Relaxed crystal structures

Cs2LiAuI6 (I4/mmm), relaxed in r2SCAN+rVV10:
{"group": "I4/mmm", "cell": {"a": 8.175, "c": 12.141}, "sites": [["Cs", "4d", 0, 0.5, 0.25], ["Li", "2a", 0, 0, 0], ["Au", "2b", 0, 0, 0.5], ["I", "4e", 0, 0, 0.2148], ["I", "8h", 0.2701, 0.2701, 0]]}

Cs2I3 (P4/mmm), relaxed in r2SCAN+rVV10:
{"group": "P4/mmm", "cell": {"a": 4.638, "c": 23.068}, "sites": [["I", "1a", 0, 0, 0], ["I", "2g", 0, 0, 0.1266], ["Cs", "2h", 0.5, 0.5, 0.2102], ["I", "2g", 0, 0, 0.3066], ["Cs", "2h", 0.5, 0.5, 0.4031], ["I", "1b", 0, 0, 0.5]]}

CsLaTe2I (P-3m1), relaxed in r2SCAN+rVV10:
{"group": "P-3m1", "cell": {"a": 4.776, "c": 23.271}, "sites": [["I", "1a", 0, 0, 0], ["Te", "2c", 0, 0, 0.1261], ["La", "2d", "1/3", "2/3", 0.1974], ["Te", "2d", "2/3", "1/3", 0.2731], ["Cs", "2d", "1/3", "2/3", 0.3907], ["I", "1b", 0, 0, 0.5]]}

CsLaTe2Cl (P-3m1), relaxed in r2SCAN+rVV10:
{"group": "P-3m1", "cell": {"a": 4.746, "c": 21.796}, "sites": [["Cl", "1a", 0, 0, 0], ["Te", "2c", 0, 0, 0.1207], ["La", "2d", "1/3", "2/3", 0.1974], ["Te", "2d", "2/3", "1/3", 0.2788], ["Cs", "2d", "1/3", "2/3", 0.4046], ["Cl", "1b", 0, 0, 0.5]]}

Cs3Pt2 (R-3c), relaxed in r2SCAN+rVV10:
{"group": "R-3c", "cell": {"a": 9.942, "c": 10.931}, "sites": [["Cs", "18e", 0.3347, 0, 0.25], ["Pt", "6a", 0, 0, 0.25], ["Pt", "6b", 0, 0, 0]]}

Cs2I3 (P-3m1), relaxed in r2SCAN+rVV10:
{"group": "P-3m1", "cell": {"a": 5.351, "c": 23.916}, "sites": [["I", "1a", 0, 0, 0], ["I", "2c", 0, 0, 0.122], ["Cs", "2d", "1/3", "2/3", 0.2104], ["I", "2c", 0, 0, 0.3064], ["Cs", "2d", "2/3", "1/3", 0.4031], ["I", "1b", 0, 0, 0.5]]}

CsKI3 (I4/mmm), relaxed in r2SCAN+rVV10:
{"group": "I4/mmm", "cell": {"a": 5.032, "c": 38.771}, "sites": [["I", "4e", 0, 0, 0.037], ["I", "4e", 0, 0, 0.1215], ["K", "4e", 0, 0, 0.2096], ["I", "4e", 0, 0, 0.2993], ["Cs", "4e", 0, 0, 0.4074]]}

Cs2NaAgCl6 (I4/mmm), relaxed in r2SCAN+rVV10:
{"group": "I4/mmm", "cell": {"a": 7.192, "c": 11.03}, "sites": [["Cs", "4d", 0, 0.5, 0.25], ["Na", "2a", 0, 0, 0], ["Ag", "2b", 0, 0, 0.5], ["Cl", "4e", 0, 0, 0.2351], ["Cl", "8h", 0.2702, 0.2702, 0]]}

Cs2LiAuI6 (I4/mmm), relaxed in r2SCAN:
{"group": "I4/mmm", "cell": {"a": 8.334, "c": 12.406}, "sites": [["Cs", "4d", 0, 0.5, 0.25], ["Li", "2a", 0, 0, 0], ["Au", "2b", 0, 0, 0.5], ["I", "4e", 0, 0, 0.21], ["I", "8h", 0.2742, 0.2742, 0]]}
